Computed properties of Sr2ThLi2Te5 (C2/m)

Sr2ThLi2Te5 was derived from Sr2ThCu2S5 (C2/m; itself a constructed crystal) by replacing Cu by Li, then replacing S by Te.

How was it computed?
Our DFT code relaxed the cell in r2SCAN, with our DFT code's soft PAW datasets, plane waves to 500 eV, Gaussian smearing of 0.02 eV. A copy was also relaxed with the hybrid HSE06 (VASP) and PBEsol (our DFT code).

Computing times, on virtual CPUs of a shared AMD EPYC server
Method | k-points | One run
r2SCAN (our DFT code) | 6×6×3 | 94 s on 1 CPU
PBEsol (our DFT code) | 6×6×3 | 72 s on 1 CPU
r2SCAN+SOC (our DFT code) | 6×6×3 | 2 min on 4 CPUs
DD-RSH-CAM (VASP) | 3×3×2 | not given
HSE06 (VASP) | 4×4×2 | not given
One run is the wall time to compute the 10-atom cell from scratch, at fixed geometry with those k-points, plus any analysis of its bands, orbitals and charges, which differs between methods. One run of DD-RSH-CAM (VASP) leaves out the run for its permittivity. Semilocal runs correct the energies, forces and stresses of HSE06 (VASP) for a coarse k-mesh, and a single run's time leaves them out.

Spin-orbit coupling is left out of the properties listed below, though the crystal holds Te and Th. The HSE06 k-mesh is coarse, which can put its gap about 0.05 eV off.

Where are the atoms?
data_Sr2ThLi2Te5
_symmetry_space_group_name_H-M 'C2/m'
_symmetry_Int_Tables_number 12
_cell_length_a 15.037
_cell_length_b 4.503
_cell_length_c 11.26
_cell_angle_alpha 90
_cell_angle_beta 120.67
_cell_angle_gamma 90
loop_
_atom_site_label
_atom_site_fract_x
_atom_site_fract_y
_atom_site_fract_z
Te1 0 0.5 0.5
Te2 0.1817 0 0.3036
Te3 0.3852 0 0.0659
Li1 0.3612 0 0.588
Sr1 0.1608 0 0.7309
Th1 0 0 0

What does the calculation predict?
Property | Method and value
Band gap (eV) | r2SCAN gives 1.20, HSE06 gives 1.38, PBEsol gives 0.65
Formation energy (eV/atom) | r2SCAN gives −1.587, HSE06 gives −1.532, PBEsol gives −1.327
Volume per atom (Å³) | r2SCAN gives 32.79, HSE06 gives 32.45, PBEsol gives 31.26
Mean static permittivity | r2SCAN gives 15.1
Bulk modulus (GPa) | PBEsol gives 35
Harmonic-mean electron mass (m_e) | r2SCAN gives 0.511, HSE06 gives 0.431, PBEsol gives 0.430

In r2SCAN the gap is indirect; the valence edge is mainly Te p; the conduction edge is mainly Th d.

What is known of its stability?
At 0 K, r2SCAN finds no imaginary vibration at the zone centre.